Relaxed structures: I4/m Nb5Se4(100) on I4/m Zr5Te4(100)

4 cells of Nb5Se4(100) on 3 of Zr5Te4(100), with [012] along [01-1]; the film is strained by −3.3% and −5.0% in the plane and +4.6% along its normal. The learned potential PET-MAD placed the film on the substrate, for up to three pairs of terminations. DFT then relaxed up to 6 Å on each side of the interface, with the rest of the substrate held and the rest of the film rigid, and the same atoms of each slab alone.

The interface (60 Nb, 48 Se, 36 Te and 45 Zr atoms), relaxed in r2SCAN+rVV10:
189
Lattice="3.8696 10.8042 0 -11.6089 0 0 0 0 48" pbc="T T F"
Te -7.742 10.201 6.943
Te -3.873 10.201 6.943
Te -0.003 10.201 6.943
Zr -9.679 1.252 8.088
Zr -5.809 1.252 8.088
Zr -1.939 1.252 8.088
Zr -5.808 8.904 8.714
Zr -1.938 8.904 8.714
Zr 1.932 8.904 8.714
Te -7.743 3.031 9.351
Te -3.873 3.031 9.351
Te -0.003 3.031 9.351
Zr -7.741 10.79 10.029
Zr -3.872 10.79 10.029
Zr -0.002 10.79 10.029
Te -7.741 7.696 10.529
Te -3.872 7.696 10.529
Te -0.002 7.696 10.529
Zr -9.675 2.08 11.384
Zr -5.805 2.08 11.384
Zr -1.935 2.08 11.384
Zr -5.805 9.36 12.04
Zr -1.935 9.36 12.04
Zr 1.934 9.36 12.04
Te -9.675 4.84 12.372
Te -5.805 4.84 12.372
Te -1.936 4.84 12.372
Te -7.739 0.557 13.032
Te -3.87 0.557 13.032
Te 0 0.557 13.032
Zr -7.739 6.83 13.334
Zr -3.87 6.83 13.334
Zr 0 6.83 13.334
Zr -7.739 3.342 13.965
Zr -3.87 3.342 13.965
Zr 0 3.342 13.965
Te -5.804 8.443 14.836
Te -1.935 8.443 14.836
Te 1.935 8.443 14.836
Zr -5.804 5.402 15.394
Zr -1.935 5.402 15.394
Zr 1.935 5.402 15.394
Te -9.674 2.361 15.951
Te -5.804 2.361 15.951
Te -1.935 2.361 15.951
Zr -7.739 7.462 16.822
Zr -3.87 7.462 16.822
Zr 0 7.462 16.822
Zr -7.739 3.974 17.454
Zr -3.87 3.974 17.454
Zr 0 3.974 17.454
Te -7.739 10.247 17.755
Te -3.87 10.247 17.755
Te 0 10.247 17.755
Te -5.797 5.952 18.393
Te -1.942 5.967 18.426
Te 1.928 5.956 18.414
Zr -5.818 1.434 18.705
Zr -9.679 1.481 18.764
Zr -1.913 1.466 18.752
Zr -5.766 8.706 19.29
Zr 1.919 8.728 19.35
Zr -1.977 8.738 19.41
Te -7.664 3.09 20.229
Te -3.914 3.058 20.23
Te -0.026 3.118 20.315
Zr -11.527 0.034 20.751
Zr -3.936 10.772 20.807
Zr -0.029 10.771 20.782
Te -7.687 7.719 21.206
Te -3.968 7.722 21.436
Te -0.005 7.786 21.419
Zr -5.774 1.852 22.143
Zr -2.119 1.934 22.143
Zr -9.521 2.02 22.067
Zr 2.222 9.489 22.677
Zr -6.043 9.334 22.918
Zr -2.075 9.226 23.026
Te 0.066 0.897 23.679
Te -3.949 0.307 23.812
Te -7.914 0.409 23.907
Se -8.29 5.601 24.174
Se -6.018 3.27 24.372
Se 1.441 8.28 24.783
Se -2.193 7.681 25.006
Nb -3.69 2.595 25.524
Nb -7.601 7.969 25.505
Nb -1.801 0.073 25.602
Nb -5.906 5.557 25.574
Nb -5.928 1.106 26.031
Nb -7.953 3.901 26.146
Nb -0.475 9.288 26.118
Nb 1.845 6.275 26.243
Se -3.452 4.992 26.7
Se -1.355 2.386 26.842
Se -5.278 7.794 26.814
Se -7.237 10.356 26.824
Nb -3.635 0.787 27.523
Nb -5.569 3.453 27.487
Nb 2.134 8.834 27.468
Nb -7.489 6.158 27.606
Se -7.801 1.853 27.903
Se -0.089 7.249 27.928
Se -2.065 10.004 28.017
Se -9.752 4.486 28.068
Nb -3.049 3.221 28.742
Nb -4.972 5.908 28.74
Nb -1.119 0.503 28.75
Nb -6.93 8.612 28.784
Nb -5.655 1.395 29.436
Nb 0.157 9.472 29.421
Nb -7.559 4.042 29.461
Nb 2.079 6.785 29.455
Se -1.141 4.524 29.749
Se -3.068 7.217 29.74
Se -10.813 1.8 29.756
Se -5.012 9.921 29.753
Se -3.182 1.089 30.31
Se -5.107 3.791 30.302
Se -7.052 6.468 30.348
Se 2.612 9.184 30.313
Nb -8.362 1.507 30.621
Nb 1.296 4.197 30.646
Nb -0.625 6.915 30.62
Nb -2.569 9.607 30.627
Nb -1.259 2.398 31.339
Nb -3.194 5.099 31.339
Nb -5.129 7.8 31.339
Nb -7.064 10.501 31.339
Se -6.155 1.048 32.031
Se -8.089 3.749 32.031
Se 1.584 6.45 32.031
Se -0.35 9.151 32.031
Nb -10.362 2.136 32.618
Nb -0.688 4.837 32.618
Nb -2.622 7.538 32.618
Nb -4.557 10.239 32.618
Se -1.026 0.521 33.208
Se -2.96 3.222 33.208
Se -4.895 5.923 33.208
Se -6.83 8.624 33.208
Nb -7.853 1.874 33.9
Nb -9.788 4.575 33.9
Nb -0.114 7.276 33.9
Nb -2.049 9.977 33.9
Nb -10.413 0.066 34.611
Nb -0.739 2.767 34.611
Nb -2.674 5.468 34.611
Nb -4.609 8.169 34.611
Se -3.979 0.502 34.903
Se -5.914 3.203 34.903
Se -7.849 5.904 34.903
Se 1.825 8.605 34.903
Se -9.929 2.444 35.488
Se -0.255 5.145 35.488
Se -2.189 7.846 35.488
Se -4.124 10.547 35.488
Nb -1.508 0.214 35.791
Nb -3.443 2.915 35.791
Nb -5.378 5.616 35.791
Nb -7.313 8.317 35.791
Nb -6.079 1.055 36.475
Nb -8.014 3.756 36.475
Nb 1.66 6.457 36.475
Nb -0.275 9.158 36.475
Se -1.311 2.401 37.318
Se -3.246 5.102 37.318
Se -5.181 7.803 37.318
Se -7.115 10.505 37.318
Nb -3.538 0.818 37.643
Nb -5.473 3.519 37.643
Nb -7.408 6.22 37.643
Nb 2.266 8.921 37.643
Se -7.593 2.008 38.454
Se -9.527 4.709 38.454
Se 0.147 7.41 38.454
Se -1.788 10.111 38.454
Nb -1.23 0.423 39.172
Nb -3.165 3.124 39.172
Nb -5.099 5.825 39.172
Nb -7.034 8.526 39.172
Nb -5.187 1.676 39.709
Nb -7.122 4.377 39.709
Nb -9.057 7.078 39.709
Nb 0.617 9.779 39.709
Se -2.902 1.267 41.099
Se -4.837 3.968 41.099
Se -6.771 6.669 41.099
Se 2.903 9.37 41.099

The strained slab of I4/m Nb5Se4(100) alone (60 Nb and 48 Se atoms), relaxed in r2SCAN+rVV10:
108
Lattice="3.8696 10.8042 0 -11.6089 0 0 0 0 30.24" pbc="T T F"
Se -4.3 0.317 6.664
Se -6.235 3.018 6.664
Se -8.17 5.719 6.664
Se 1.504 8.42 6.664
Nb -3.963 2.598 8.056
Nb -5.898 5.299 8.056
Nb -7.832 8.001 8.056
Nb 1.842 10.701 8.056
Nb -5.969 1.168 8.592
Nb -7.904 3.869 8.592
Nb 1.77 6.57 8.592
Nb -0.164 9.271 8.592
Se -1.515 2.302 9.24
Se -3.449 5.003 9.24
Se -5.384 7.704 9.24
Se -7.319 10.405 9.24
Nb -3.674 0.766 10.075
Nb -5.608 3.467 10.075
Nb -7.543 6.168 10.075
Nb 2.131 8.869 10.075
Se -7.852 1.87 10.442
Se -9.787 4.572 10.442
Se -0.113 7.272 10.442
Se -2.048 9.974 10.442
Nb -1.131 0.529 11.225
Nb -3.066 3.23 11.225
Nb -5.001 5.931 11.225
Nb -6.936 8.633 11.225
Nb -5.705 1.367 11.94
Nb -7.64 4.068 11.94
Nb 2.034 6.769 11.94
Nb 0.1 9.47 11.94
Se -10.841 1.828 12.243
Se -1.167 4.529 12.243
Se -3.102 7.23 12.243
Se -5.037 9.931 12.243
Se -3.212 1.093 12.813
Se -5.147 3.794 12.813
Se -7.082 6.495 12.813
Se 2.592 9.197 12.813
Nb -8.404 1.516 13.125
Nb 1.27 4.216 13.125
Nb -0.665 6.917 13.125
Nb -2.6 9.619 13.125
Nb -1.29 2.41 13.838
Nb -3.225 5.111 13.838
Nb -5.159 7.812 13.838
Nb -7.094 10.513 13.838
Se -6.185 1.06 14.529
Se -8.12 3.762 14.529
Se 1.554 6.463 14.529
Se -0.381 9.164 14.529
Nb -10.392 2.148 15.116
Nb -0.718 4.849 15.116
Nb -2.653 7.55 15.116
Nb -4.588 10.252 15.116
Se -1.056 0.533 15.706
Se -2.991 3.234 15.706
Se -4.926 5.935 15.706
Se -6.86 8.636 15.706
Nb -7.884 1.886 16.398
Nb -9.819 4.587 16.398
Nb -0.144 7.288 16.398
Nb -2.079 9.989 16.398
Nb -10.443 0.078 17.109
Nb -0.769 2.779 17.109
Nb -2.704 5.48 17.109
Nb -4.639 8.181 17.109
Se -4.01 0.514 17.402
Se -5.944 3.215 17.402
Se -7.879 5.916 17.402
Se 1.795 8.617 17.402
Se -9.959 2.457 17.986
Se -0.285 5.158 17.986
Se -2.22 7.859 17.986
Se -4.155 10.56 17.986
Nb -1.538 0.226 18.289
Nb -3.473 2.927 18.289
Nb -5.408 5.628 18.289
Nb -7.343 8.329 18.289
Nb -6.109 1.067 18.973
Nb -8.044 3.768 18.973
Nb 1.63 6.469 18.973
Nb -0.305 9.17 18.973
Se -1.341 2.414 19.817
Se -3.276 5.115 19.817
Se -5.211 7.816 19.817
Se -7.146 10.517 19.817
Nb -3.569 0.83 20.141
Nb -5.504 3.531 20.141
Nb -7.438 6.232 20.141
Nb 2.236 8.933 20.141
Se -7.623 2.02 20.953
Se -9.558 4.721 20.953
Se 0.116 7.422 20.953
Se -1.818 10.123 20.953
Nb -1.26 0.435 21.671
Nb -3.195 3.136 21.671
Nb -5.13 5.838 21.671
Nb -7.065 8.539 21.671
Nb -5.217 1.689 22.208
Nb -7.152 4.39 22.208
Nb 2.522 7.091 22.208
Nb 0.587 9.792 22.208
Se -2.932 1.28 23.598
Se -4.867 3.981 23.598
Se -6.802 6.682 23.598
Se 2.872 9.383 23.598
